Relaxed crystal structures

Fe2ZrS7 (Cm), relaxed in r2SCAN+rVV10:
{"group": "Cm", "cell": {"a": 35.492, "b": 3.522, "c": 6.479, "beta": 90.72}, "sites": [["Fe", "2a", 0, 0, 0], ["Fe", "2a", 0.187, 0, 0.1202], ["Fe", "2a", 0.4987, 0, 0.5002], ["Fe", "2a", 0.6868, 0, 0.6206], ["Zr", "2a", 0.3432, 0, 0.815], ["Zr", "2a", 0.8432, 0, 0.315], ["S", "2a", 0.0462, 0, 0.4952], ["S", "2a", 0.0933, 0, 0.6809], ["S", "2a", 0.1418, 0, 0.5071], ["S", "2a", 0.2151, 0, 0.8132], ["S", "2a", 0.302, 0, 0.141], ["S", "2a", 0.3844, 0, 0.4887], ["S", "2a", 0.4715, 0, 0.8078], ["S", "2a", 0.5463, 0, 0.9956], ["S", "2a", 0.5935, 0, 0.1811], ["S", "2a", 0.642, 0, 0.0071], ["S", "2a", 0.715, 0, 0.3138], ["S", "2a", 0.8021, 0, 0.6411], ["S", "2a", 0.8845, 0, 0.9888], ["S", "2a", 0.9713, 0, 0.3076]]}

Fe2ZrS7 (Pmn21), relaxed in r2SCAN+rVV10:
{"group": "Pmn2_1", "cell": {"a": 3.48, "b": 18.161, "c": 5.326}, "sites": [["Fe", "2a", 0, 0.1798, 0.0005], ["Fe", "2a", 0, 0.939, 0], ["Zr", "2a", 0, 0.6735, 0.9279], ["S", "2a", 0, 0.2239, 0.3781], ["S", "2a", 0, 0.1314, 0.6324], ["S", "2a", 0, 0.9895, 0.3777], ["S", "2a", 0, 0.8903, 0.6177], ["S", "2a", 0, 0.7336, 0.4154], ["S", "2a", 0, 0.4142, 0.2381], ["S", "2a", 0, 0.4111, 0.6318]]}

Fe2ZrS7 (Pm), relaxed in r2SCAN+rVV10:
{"group": "Pm", "cell": {"a": 9.044, "b": 3.47, "c": 10.16, "beta": 83.85}, "sites": [["Fe", "1a", 0, 0, 0], ["Fe", "1a", 0.4863, 0, 0.0046], ["Fe", "1b", 0.287, 0.5, 0.7311], ["Fe", "1b", 0.7677, 0.5, 0.7569], ["Zr", "1b", 0.2594, 0.5, 0.3069], ["Zr", "1a", 0.64, 0, 0.4363], ["S", "1b", 0.3355, 0.5, 0.0531], ["S", "1b", 0.1538, 0.5, 0.9307], ["S", "1b", 0.8465, 0.5, 0.0713], ["S", "1b", 0.6442, 0.5, 0.9562], ["S", "1a", 0.9103, 0, 0.805], ["S", "1a", 0.4215, 0, 0.8029], ["S", "1a", 0.1603, 0, 0.6672], ["S", "1a", 0.6333, 0, 0.6952], ["S", "1a", 0.0946, 0, 0.2065], ["S", "1a", 0.1117, 0, 0.4669], ["S", "1a", 0.474, 0, 0.238], ["S", "1b", 0.4263, 0.5, 0.5163], ["S", "1b", 0.8163, 0.5, 0.527], ["S", "1b", 0.7988, 0.5, 0.2796]]}

ZnFeZrS7 (Pm), no spin, relaxed in r2SCAN+rVV10:
{"group": "Pm", "cell": {"a": 9.241, "b": 3.56, "c": 10.835, "beta": 89.14}, "sites": [["Fe", "1a", 0, 0, 0], ["Zn", "1a", 0.4977, 0, 0.0195], ["Zn", "1b", 0.2903, 0.5, 0.6861], ["Fe", "1b", 0.7648, 0.5, 0.7741], ["Zr", "1b", 0.2639, 0.5, 0.2952], ["Zr", "1a", 0.6277, 0, 0.4558], ["S", "1b", 0.3234, 0.5, 0.0533], ["S", "1b", 0.146, 0.5, 0.9388], ["S", "1b", 0.8614, 0.5, 0.0702], ["S", "1b", 0.6759, 0.5, 0.9629], ["S", "1a", 0.8951, 0, 0.8265], ["S", "1a", 0.4248, 0, 0.796], ["S", "1a", 0.1328, 0, 0.6317], ["S", "1a", 0.625, 0, 0.7112], ["S", "1a", 0.0996, 0, 0.1949], ["S", "1a", 0.1165, 0, 0.437], ["S", "1a", 0.4758, 0, 0.25], ["S", "1b", 0.4301, 0.5, 0.4994], ["S", "1b", 0.8127, 0.5, 0.5333], ["S", "1b", 0.7871, 0.5, 0.34]]}

Fe2ZrS7 (Pmn21), relaxed in r2SCAN+rVV10:
{"group": "Pmn2_1", "cell": {"a": 3.443, "b": 18.167, "c": 5.42}, "sites": [["Fe", "2a", 0, 0.1809, 0.0053], ["Fe", "2a", 0, 0.94, 0], ["Zr", "2a", 0, 0.3361, 0.6744], ["S", "2a", 0, 0.224, 0.3918], ["S", "2a", 0, 0.1328, 0.6241], ["S", "2a", 0, 0.9884, 0.3761], ["S", "2a", 0, 0.8904, 0.6194], ["S", "2a", 0, 0.7316, 0.4344], ["S", "2a", 0, 0.6148, 0.8592], ["S", "2a", 0, 0.5561, 0.1949]]}

Fe2ZrS7 (Amm2), relaxed in r2SCAN+rVV10:
{"group": "Amm2", "cell": {"a": 8.79, "b": 3.644, "c": 13.623}, "sites": [["Zr", "2a", 0, 0, 0], ["Fe", "4c", 0.2643, 0, 0.3568], ["S", "2a", 0, 0, 0.3554], ["S", "4c", 0.1179, 0, 0.6137], ["S", "4c", 0.3015, 0, 0.9479], ["S", "4c", 0.3863, 0, 0.2142]]}

Fe2ZrS7 (Pmn21), relaxed in r2SCAN+rVV10:
{"group": "Pmn2_1", "cell": {"a": 3.468, "b": 71.332, "c": 5.338}, "sites": [["Fe", "2a", 0, 0.0461, -0.001], ["Fe", "2a", 0, 0.1075, -0.001], ["Fe", "2a", 0, 0.1689, -0.0011], ["Fe", "2a", 0, 0.2302, 0], ["Fe", "2a", 0, 0.9846, -0.001], ["Fe", "2a", 0, 0.9232, -0.001], ["Fe", "2a", 0, 0.8617, -0.0011], ["Fe", "2a", 0, 0.8002, -0.0005], ["Zr", "2a", 0, 0.7325, 0.9277], ["Zr", "2a", 0, 0.3548, 0.7169], ["Zr", "2a", 0, 0.6071, 0.7161], ["Zr", "2a", 0, 0.4809, 0.4961], ["S", "2a", 0, 0.0586, 0.377], ["S", "2a", 0, 0.12, 0.377], ["S", "2a", 0, 0.1816, 0.3765], ["S", "2a", 0, 0.2414, 0.3772], ["S", "2a", 0, 0.9971, 0.377], ["S", "2a", 0, 0.9357, 0.377], ["S", "2a", 0, 0.8742, 0.3769], ["S", "2a", 0, 0.8129, 0.3775], ["S", "2a", 0, 0.0336, 0.6211], ["S", "2a", 0, 0.095, 0.6211], ["S", "2a", 0, 0.1565, 0.6209], ["S", "2a", 0, 0.2178, 0.632], ["S", "2a", 0, 0.9721, 0.6211], ["S", "2a", 0, 0.9107, 0.6211], ["S", "2a", 0, 0.8493, 0.6211], ["S", "2a", 0, 0.7877, 0.6172], ["S", "2a", 0, 0.7478, 0.4151], ["S", "2a", 0, 0.2901, 0.2415], ["S", "2a", 0, 0.2889, 0.6339], ["S", "2a", 0, 0.6677, 0.0203], ["S", "2a", 0, 0.668, 0.4088], ["S", "2a", 0, 0.6186, 0.2168], ["S", "2a", 0, 0.3662, 0.2163], ["S", "2a", 0, 0.4157, 0.0244], ["S", "2a", 0, 0.4153, 0.4129], ["S", "2a", 0, 0.5415, 0.7995], ["S", "2a", 0, 0.5419, 0.1879], ["S", "2a", 0, 0.4924, 0.9959]]}

Fe2ZrS7 (Pmn21), relaxed in r2SCAN+rVV10:
{"group": "Pmn2_1", "cell": {"a": 3.523, "b": 19.619, "c": 5.374}, "sites": [["Fe", "2a", 0, 0.1662, 0], ["Fe", "2a", 0, 0.944, -0.0093], ["Zr", "2a", 0, 0.4312, 0.9372], ["S", "2a", 0, 0.2178, 0.3614], ["S", "2a", 0, 0.1304, 0.5954], ["S", "2a", 0, 0.9901, 0.3701], ["S", "2a", 0, 0.9025, 0.6137], ["S", "2a", 0, 0.6535, 0.2539], ["S", "2a", 0, 0.6473, 0.6395], ["S", "2a", 0, 0.4728, 0.4382]]}

Fe2ZrS7 (Pmn21), relaxed in r2SCAN+rVV10:
{"group": "Pmn2_1", "cell": {"a": 3.472, "b": 35.815, "c": 5.334}, "sites": [["Fe", "2a", 0, 0.0306, 0.0001], ["Fe", "2a", 0, 0.1532, 0.0007], ["Fe", "2a", 0, 0.7864, 0.0011], ["Fe", "2a", 0, 0.9083, 0], ["Zr", "2a", 0, 0.288, 0.9285], ["Zr", "2a", 0, 0.538, 0.1519], ["S", "2a", 0, 0.0057, 0.3781], ["S", "2a", 0, 0.0554, 0.6222], ["S", "2a", 0, 0.1279, 0.3787], ["S", "2a", 0, 0.1781, 0.6183], ["S", "2a", 0, 0.2575, 0.4156], ["S", "2a", 0, 0.4166, 0.4598], ["S", "2a", 0, 0.4173, 0.8486], ["S", "2a", 0, 0.5151, 0.6521], ["S", "2a", 0, 0.6681, 0.6258], ["S", "2a", 0, 0.6683, 0.2328], ["S", "2a", 0, 0.7641, 0.3787], ["S", "2a", 0, 0.811, 0.633], ["S", "2a", 0, 0.8832, 0.3776], ["S", "2a", 0, 0.9331, 0.622]]}
